Relaxed structures from a DFT study of the fcc Cu(111) / fcc Al(111) junction

They can include metastable forms and reference structures, such as a clean host or a free molecule. Learned potentials proposed many of the starting structures, and made any amorphous part.

The stack (Al35Cu45), relaxed in r2SCAN under constraints:
80
Lattice="7.5292 0 0 -3.7646 6.5205 0 0 0 33" pbc="T T F"
Cu 0 1.449 6.5
Cu 2.51 1.449 6.5
Cu 5.019 1.449 6.5
Cu -1.255 3.622 6.5
Cu 1.255 3.622 6.5
Cu 3.765 3.622 6.5
Cu -2.51 5.796 6.5
Cu 0 5.796 6.5
Cu 2.51 5.796 6.5
Cu 1.255 0.725 8.575
Cu 3.765 0.725 8.575
Cu 6.274 0.725 8.575
Cu 0 2.898 8.575
Cu 2.51 2.898 8.575
Cu 5.019 2.898 8.575
Cu -1.255 5.071 8.575
Cu 1.255 5.071 8.575
Cu 3.765 5.071 8.575
Cu -0.007 0.015 10.639
Cu 2.511 0.004 10.64
Cu 5.023 0.003 10.635
Cu 3.759 2.165 10.646
Cu 6.271 2.174 10.644
Cu 0.012 4.347 10.64
Cu 5.017 4.348 10.628
Cu 1.255 2.177 10.67
Cu 2.511 4.351 10.65
Cu 5.014 1.435 12.727
Cu -1.239 3.641 12.678
Cu 3.768 3.587 12.693
Cu -2.543 5.813 12.666
Cu 0.018 5.807 12.698
Cu 2.506 5.808 12.723
Cu 2.49 1.429 12.763
Cu -0.026 1.48 12.762
Cu 1.28 3.63 12.766
Cu 5.136 2.898 14.741
Cu 3.756 4.968 14.715
Cu -1.294 5.159 14.661
Cu 1.152 0.712 14.845
Cu 3.761 0.744 14.873
Cu 6.272 0.693 14.901
Cu 2.553 2.837 14.892
Cu 0.041 3.002 14.875
Cu 1.25 5.104 14.869
Al 4.908 0.044 16.996
Al 2.28 1.008 16.98
Al -0.51 1.904 16.991
Al 4.241 2.921 16.968
Al 1.631 3.792 16.987
Al -1 4.609 16.96
Al 3.887 5.774 16.963
Al 6.502 0.386 19.287
Al 3.815 1.307 19.278
Al 1.123 2.238 19.272
Al -1.587 3.166 19.272
Al 3.27 4.128 19.269
Al 0.588 5.028 19.279
Al -2.084 5.962 19.263
Al 0.579 0.678 21.601
Al 5.415 1.613 21.606
Al 2.724 2.549 21.6
Al 0.033 3.473 21.6
Al 4.875 4.407 21.6
Al 2.184 5.339 21.605
Al -0.502 6.27 21.602
Al 4.868 0.055 23.917
Al 2.179 0.986 23.917
Al -0.51 1.918 23.917
Al 4.33 2.849 23.917
Al 1.641 3.781 23.917
Al -1.048 4.712 23.917
Al 3.793 5.644 23.917
Al 6.482 0.365 26.211
Al 3.793 1.297 26.211
Al 1.104 2.228 26.211
Al -1.585 3.16 26.211
Al 3.255 4.091 26.211
Al 0.566 5.023 26.211
Al -2.123 5.954 26.211

The stack (Al35Cu45), relaxed in r2SCAN under constraints:
80
Lattice="7.5292 0 0 -3.7646 6.5205 0 0 0 33" pbc="T T F"
Cu 0 1.449 6.5
Cu 2.51 1.449 6.5
Cu 5.019 1.449 6.5
Cu -1.255 3.622 6.5
Cu 1.255 3.622 6.5
Cu 3.765 3.622 6.5
Cu -2.51 5.796 6.5
Cu 0 5.796 6.5
Cu 2.51 5.796 6.5
Cu 1.255 0.725 8.575
Cu 3.765 0.725 8.575
Cu 6.274 0.725 8.575
Cu 0 2.898 8.575
Cu 2.51 2.898 8.575
Cu 5.019 2.898 8.575
Cu -1.255 5.071 8.575
Cu 1.255 5.071 8.575
Cu 3.765 5.071 8.575
Cu 0.001 0.006 10.635
Cu 2.517 0.002 10.636
Cu 5.012 0.013 10.639
Cu 3.76 2.17 10.64
Cu -2.5 4.345 10.635
Cu 2.505 4.347 10.629
Cu -1.256 2.177 10.666
Cu 1.252 2.168 10.653
Cu 0.004 4.35 10.657
Cu 2.507 1.43 12.736
Cu 1.261 3.59 12.723
Cu 3.773 3.623 12.67
Cu -2.49 5.808 12.678
Cu 0.009 5.805 12.74
Cu 2.478 5.81 12.662
Cu -0.022 1.44 12.755
Cu 4.995 1.474 12.754
Cu -1.233 3.635 12.759
Cu 3.744 5.123 14.616
Cu 1.212 0.741 14.847
Cu 6.187 0.696 14.821
Cu 2.623 2.871 14.779
Cu 1.274 4.965 14.773
Cu 3.771 0.699 14.924
Cu 0.023 2.862 14.914
Cu 5.069 2.997 14.85
Cu -1.261 5.133 14.851
Al 2.302 0.169 16.99
Al -0.313 1.178 16.973
Al 4.341 2.085 16.991
Al 1.64 3.126 16.97
Al -0.996 3.902 16.984
Al 3.906 4.822 16.97
Al 1.258 5.95 16.972
Al 3.877 0.552 19.291
Al 1.202 1.476 19.271
Al 6.024 2.399 19.27
Al 3.318 3.342 19.278
Al 0.645 4.296 19.27
Al -2.033 5.188 19.281
Al 2.822 6.14 19.267
Al 5.485 0.847 21.603
Al 2.79 1.782 21.607
Al 0.101 2.716 21.599
Al 4.941 3.64 21.602
Al 2.251 4.577 21.602
Al -0.439 5.507 21.607
Al -3.123 6.439 21.602
Al 2.245 0.223 23.918
Al -0.444 1.155 23.918
Al 4.397 2.086 23.918
Al 1.708 3.018 23.918
Al -0.981 3.949 23.918
Al 3.859 4.881 23.918
Al 1.17 5.812 23.918
Al 3.859 0.534 26.212
Al 1.17 1.465 26.212
Al 6.01 2.397 26.212
Al 3.321 3.328 26.212
Al 0.632 4.26 26.212
Al -2.057 5.191 26.212
Al 2.783 6.123 26.212

The stack (Al35Cu45), relaxed in r2SCAN under constraints:
80
Lattice="7.5292 0 0 -3.7646 6.5205 0 0 0 33" pbc="T T F"
Cu 0 1.449 6.5
Cu 2.51 1.449 6.5
Cu 5.019 1.449 6.5
Cu -1.255 3.622 6.5
Cu 1.255 3.622 6.5
Cu 3.765 3.622 6.5
Cu -2.51 5.796 6.5
Cu 0 5.796 6.5
Cu 2.51 5.796 6.5
Cu 1.255 0.725 8.575
Cu 3.765 0.725 8.575
Cu 6.274 0.725 8.575
Cu 0 2.898 8.575
Cu 2.51 2.898 8.575
Cu 5.019 2.898 8.575
Cu -1.255 5.071 8.575
Cu 1.255 5.071 8.575
Cu 3.765 5.071 8.575
Cu -1.247 2.173 10.632
Cu 3.761 2.176 10.632
Cu 0.008 4.349 10.638
Cu -2.509 4.357 10.635
Cu 2.504 4.36 10.638
Cu 1.25 6.515 10.638
Cu -0.001 0.006 10.662
Cu 1.261 2.178 10.658
Cu -1.256 6.52 10.659
Cu 2.521 1.43 12.741
Cu 5.025 1.436 12.662
Cu 0.023 1.471 12.745
Cu -1.244 3.637 12.672
Cu 1.268 3.635 12.745
Cu 3.737 3.64 12.668
Cu -0.005 5.774 12.741
Cu 2.49 5.816 12.749
Cu -2.532 5.802 12.755
Cu 4.998 2.908 14.604
Cu 3.864 0.682 14.794
Cu 6.342 0.816 14.816
Cu 2.533 2.817 14.816
Cu -0.015 2.989 14.827
Cu 3.7 5.041 14.829
Cu -1.327 5.079 14.839
Cu 1.28 0.722 14.92
Cu 1.274 5.07 14.931
Al 5.539 0.082 16.983
Al 2.893 1.134 16.969
Al 0.237 1.857 16.979
Al 5.156 2.877 16.977
Al 2.493 3.928 16.982
Al -0.213 4.67 16.988
Al -2.842 5.691 16.976
Al 7.255 0.391 19.268
Al 4.559 1.343 19.275
Al 1.883 2.289 19.27
Al -0.792 3.18 19.283
Al 4.057 4.142 19.275
Al 1.348 5.064 19.292
Al -1.322 5.995 19.268
Al 1.338 0.71 21.598
Al 6.179 1.635 21.602
Al 3.487 2.573 21.603
Al 0.8 3.503 21.608
Al -1.884 4.434 21.603
Al 2.957 5.364 21.605
Al 0.263 6.299 21.606
Al 5.634 0.082 23.918
Al 2.945 1.014 23.918
Al 0.256 1.945 23.918
Al 5.096 2.877 23.918
Al 2.408 3.808 23.918
Al -0.282 4.74 23.918
Al -2.971 5.671 23.918
Al 7.248 0.393 26.212
Al 4.559 1.324 26.212
Al 1.87 2.256 26.212
Al -0.819 3.187 26.212
Al 4.021 4.119 26.212
Al 1.332 5.05 26.212
Al -1.357 5.982 26.212

The stack (Al34Cu45), relaxed in r2SCAN under constraints:
79
Lattice="7.5292 0 0 -3.7646 6.5205 0 0 0 33" pbc="T T F"
Cu 0 1.449 6.5
Cu 2.51 1.449 6.5
Cu 5.019 1.449 6.5
Cu -1.255 3.622 6.5
Cu 1.255 3.622 6.5
Cu 3.765 3.622 6.5
Cu -2.51 5.796 6.5
Cu 0 5.796 6.5
Cu 2.51 5.796 6.5
Cu 1.255 0.725 8.575
Cu 3.765 0.725 8.575
Cu 6.274 0.725 8.575
Cu 0 2.898 8.575
Cu 2.51 2.898 8.575
Cu 5.019 2.898 8.575
Cu -1.255 5.071 8.575
Cu 1.255 5.071 8.575
Cu 3.765 5.071 8.575
Cu -0.005 0.008 10.64
Cu 5.013 0.004 10.646
Cu -1.255 2.178 10.643
Cu 1.26 2.178 10.64
Cu 3.763 2.177 10.643
Cu 0 4.345 10.646
Cu -2.512 4.352 10.643
Cu 2.512 4.356 10.646
Cu -1.259 6.52 10.639
Cu 2.512 1.426 12.711
Cu 0.015 1.475 12.711
Cu 5.021 1.466 12.719
Cu -1.276 3.629 12.719
Cu 1.271 3.632 12.72
Cu 3.765 3.615 12.717
Cu -2.544 5.81 12.712
Cu -0.012 5.779 12.719
Cu 2.489 5.817 12.721
Cu 3.845 0.696 14.774
Cu 6.338 0.791 14.779
Cu 2.532 2.818 14.776
Cu -0.013 2.989 14.773
Cu 3.697 5.023 14.774
Cu -1.34 5.103 14.777
Cu 1.255 0.732 14.855
Cu 5.02 2.902 14.922
Cu 1.255 5.076 14.868
Al 5.33 0.161 16.881
Al 2.799 1.242 16.875
Al 0.039 1.812 16.874
Al 2.485 4.002 16.881
Al -0.298 4.551 16.881
Al -2.837 5.662 16.872
Al -1.403 6.002 19.15
Al 7.139 0.395 19.153
Al 4.451 1.387 19.169
Al 1.78 2.319 19.154
Al -0.917 3.176 19.171
Al 3.981 4.156 19.17
Al 1.248 5.078 19.19
Al 1.24 0.728 21.481
Al 6.087 1.645 21.495
Al 3.384 2.594 21.492
Al 0.7 3.516 21.489
Al -1.979 4.45 21.493
Al 2.865 5.382 21.489
Al 0.172 6.318 21.484
Al 5.542 0.104 23.81
Al 2.853 1.036 23.81
Al 0.164 1.967 23.81
Al 5.005 2.899 23.81
Al 2.316 3.83 23.81
Al -0.373 4.762 23.81
Al -3.062 5.693 23.81
Al 7.156 0.415 26.104
Al 4.467 1.346 26.104
Al 1.778 2.278 26.104
Al -0.911 3.209 26.104
Al 3.929 4.141 26.104
Al 1.24 5.072 26.104
Al -1.449 6.004 26.104

The stack (Al35Cu43), relaxed in r2SCAN under constraints:
78
Lattice="7.5292 0 0 -3.7646 6.5205 0 0 0 33" pbc="T T F"
Cu 0 1.449 6.5
Cu 2.51 1.449 6.5
Cu 5.019 1.449 6.5
Cu -1.255 3.622 6.5
Cu 1.255 3.622 6.5
Cu 3.765 3.622 6.5
Cu -2.51 5.796 6.5
Cu 0 5.796 6.5
Cu 2.51 5.796 6.5
Cu 1.255 0.725 8.575
Cu 3.765 0.725 8.575
Cu 6.274 0.725 8.575
Cu 0 2.898 8.575
Cu 2.51 2.898 8.575
Cu 5.019 2.898 8.575
Cu -1.255 5.071 8.575
Cu 1.255 5.071 8.575
Cu 3.765 5.071 8.575
Cu 0.003 0 10.642
Cu 2.504 0.018 10.639
Cu 5.016 0.006 10.625
Cu -1.245 2.176 10.641
Cu 3.763 2.188 10.64
Cu 2.498 4.345 10.642
Cu -2.512 4.352 10.646
Cu -0.01 4.35 10.641
Cu 1.252 2.18 10.659
Cu 2.535 1.496 12.744
Cu 5.021 1.455 12.678
Cu -1.279 3.6 12.724
Cu 3.739 3.662 12.724
Cu -2.482 5.806 12.723
Cu -0.011 5.819 12.679
Cu 2.492 5.797 12.684
Cu 0.005 1.408 12.751
Cu 1.198 3.645 12.751
Cu 5.011 0.011 14.684
Cu 1.433 0.743 14.806
Cu -0.079 2.75 14.808
Cu 4.883 2.799 14.772
Cu 2.419 3.057 14.808
Cu -1.09 5.013 14.773
Cu 3.739 5.26 14.773
Al 6.65 0.436 16.496
Al 3.849 1.219 16.509
Al 0.805 4.919 16.507
Al -1.391 3.209 16.836
Al 3.462 3.973 16.837
Al -2.063 5.907 16.837
Al 1.257 2.188 16.863
Al 5.549 1.543 18.972
Al 2.308 5.309 18.971
Al -0.341 6.234 18.973
Al 0.68 0.622 19.07
Al 2.889 2.475 19.072
Al 0.184 3.463 19.069
Al -2.517 4.361 19.089
Al 5.002 0.004 21.34
Al 2.313 0.924 21.35
Al -0.386 1.873 21.349
Al 4.474 2.787 21.365
Al 1.791 3.734 21.35
Al -0.906 4.675 21.367
Al 3.915 5.594 21.366
Al 6.608 0.308 23.675
Al 3.919 1.24 23.675
Al 1.23 2.171 23.675
Al -1.459 3.103 23.675
Al 3.381 4.034 23.675
Al 0.692 4.966 23.675
Al -1.997 5.897 23.675
Al 0.692 0.619 25.969
Al 5.532 1.55 25.969
Al 2.843 2.482 25.969
Al 0.154 3.413 25.969
Al 4.995 4.345 25.969
Al 2.306 5.276 25.969
Al -0.383 6.208 25.969

The stack (Al35Cu43), relaxed in r2SCAN under constraints:
78
Lattice="7.5292 0 0 -3.7646 6.5205 0 0 0 33" pbc="T T F"
Cu 0 1.449 6.5
Cu 2.51 1.449 6.5
Cu 5.019 1.449 6.5
Cu -1.255 3.622 6.5
Cu 1.255 3.622 6.5
Cu 3.765 3.622 6.5
Cu -2.51 5.796 6.5
Cu 0 5.796 6.5
Cu 2.51 5.796 6.5
Cu 1.255 0.725 8.575
Cu 3.765 0.725 8.575
Cu 6.274 0.725 8.575
Cu 0 2.898 8.575
Cu 2.51 2.898 8.575
Cu 5.019 2.898 8.575
Cu -1.255 5.071 8.575
Cu 1.255 5.071 8.575
Cu 3.765 5.071 8.575
Cu 0.01 0 10.641
Cu 5.018 0.011 10.64
Cu -1.256 2.176 10.647
Cu 1.246 2.177 10.647
Cu 3.755 2.168 10.643
Cu -2.504 4.346 10.641
Cu -0.004 4.364 10.641
Cu 2.508 4.351 10.627
Cu 2.505 0.007 10.66
Cu -0.017 1.42 12.727
Cu 5 1.48 12.726
Cu -1.22 3.625 12.724
Cu 1.25 3.65 12.689
Cu 3.755 3.618 12.679
Cu 0.017 5.843 12.739
Cu 2.508 5.8 12.681
Cu 2.456 1.473 12.761
Cu -2.507 5.748 12.753
Cu 2.545 4.362 14.688
Cu 1.198 0.555 14.814
Cu 6.157 0.622 14.78
Cu 3.689 0.872 14.811
Cu 0.189 2.819 14.775
Cu 5.003 3.07 14.771
Cu -1.06 5.068 14.809
Al 2.102 2.721 16.487
Al 4.18 4.76 16.51
Al 1.389 5.55 16.529
Al -0.104 1.016 16.843
Al 4.755 1.78 16.838
Al -0.764 3.718 16.842
Al -1.218 6.515 16.867
Al 3.594 3.117 18.972
Al 0.948 4.043 18.981
Al 3.073 5.873 18.981
Al 4.175 0.287 19.077
Al 1.472 1.274 19.073
Al -1.23 2.172 19.095
Al -1.796 4.951 19.077
Al 2.519 4.336 21.348
Al 5.754 0.6 21.373
Al 3.072 1.546 21.358
Al 0.374 2.486 21.375
Al 5.195 3.406 21.373
Al -0.17 5.258 21.358
Al -2.87 6.207 21.356
Al -0.186 0.917 23.684
Al 4.655 1.848 23.684
Al 1.966 2.78 23.684
Al -0.723 3.711 23.684
Al 4.117 4.643 23.684
Al 1.428 5.574 23.684
Al -1.261 6.506 23.684
Al 4.117 0.296 25.978
Al 1.428 1.227 25.978
Al 6.268 2.159 25.978
Al 3.579 3.09 25.978
Al 0.89 4.022 25.978
Al -1.799 4.953 25.978
Al 3.041 5.885 25.978

One of the parted halves (Cu45), relaxed in r2SCAN with the first 18 atoms held:
45
Lattice="7.5292 0 0 -3.7646 6.5205 0 0 0 33" pbc="T T F"
Cu 0 1.449 6.5
Cu 2.51 1.449 6.5
Cu 5.019 1.449 6.5
Cu -1.255 3.622 6.5
Cu 1.255 3.622 6.5
Cu 3.765 3.622 6.5
Cu -2.51 5.796 6.5
Cu 0 5.796 6.5
Cu 2.51 5.796 6.5
Cu 1.255 0.725 8.575
Cu 3.765 0.725 8.575
Cu 6.274 0.725 8.575
Cu 0 2.898 8.575
Cu 2.51 2.898 8.575
Cu 5.019 2.898 8.575
Cu -1.255 5.071 8.575
Cu 1.255 5.071 8.575
Cu 3.765 5.071 8.575
Cu 2.5 0.005 10.642
Cu 5.01 0.006 10.641
Cu 7.521 0.006 10.642
Cu 1.244 2.18 10.641
Cu 3.755 2.179 10.642
Cu 6.265 2.179 10.642
Cu -0.009 4.353 10.642
Cu 2.499 4.354 10.643
Cu 5.009 4.352 10.642
Cu -0.019 1.46 12.71
Cu 2.49 1.46 12.709
Cu 5 1.461 12.71
Cu -1.275 3.634 12.71
Cu 1.234 3.634 12.71
Cu 3.746 3.634 12.71
Cu -2.53 5.807 12.71
Cu -0.019 5.808 12.71
Cu 2.49 5.808 12.71
Cu 1.24 0.735 14.767
Cu 3.748 0.733 14.767
Cu 6.257 0.734 14.765
Cu -0.015 2.908 14.768
Cu 2.491 2.909 14.768
Cu 5.002 2.909 14.765
Cu -1.271 5.082 14.767
Cu 1.237 5.081 14.769
Cu 3.746 5.081 14.767

One of the parted halves (Al35), relaxed in r2SCAN with the first 14 atoms held:
35
Lattice="7.5292 0 0 -3.7646 6.5205 0 0 0 33" pbc="T T F"
Al 5.634 0.082 23.918
Al 2.945 1.014 23.918
Al 0.256 1.945 23.918
Al 5.096 2.877 23.918
Al 2.408 3.808 23.918
Al -0.282 4.74 23.918
Al -2.971 5.671 23.918
Al 7.248 0.393 26.212
Al 4.559 1.324 26.212
Al 1.87 2.256 26.212
Al -0.819 3.187 26.212
Al 4.021 4.119 26.212
Al 1.332 5.05 26.212
Al -1.357 5.982 26.212
Al 5.664 0.116 16.926
Al 2.975 1.048 16.926
Al 0.285 1.979 16.927
Al 5.125 2.91 16.925
Al 2.437 3.842 16.927
Al -0.253 4.774 16.927
Al -2.941 5.705 16.927
Al 7.27 0.421 19.259
Al 4.581 1.352 19.26
Al 1.892 2.284 19.26
Al -0.797 3.215 19.259
Al 4.043 4.147 19.26
Al 1.354 5.078 19.259
Al -1.334 6.01 19.26
Al 1.344 0.717 21.589
Al 6.185 1.649 21.589
Al 3.495 2.58 21.589
Al 0.806 3.512 21.589
Al -1.883 4.443 21.588
Al 2.957 5.375 21.589
Al 0.269 6.306 21.588
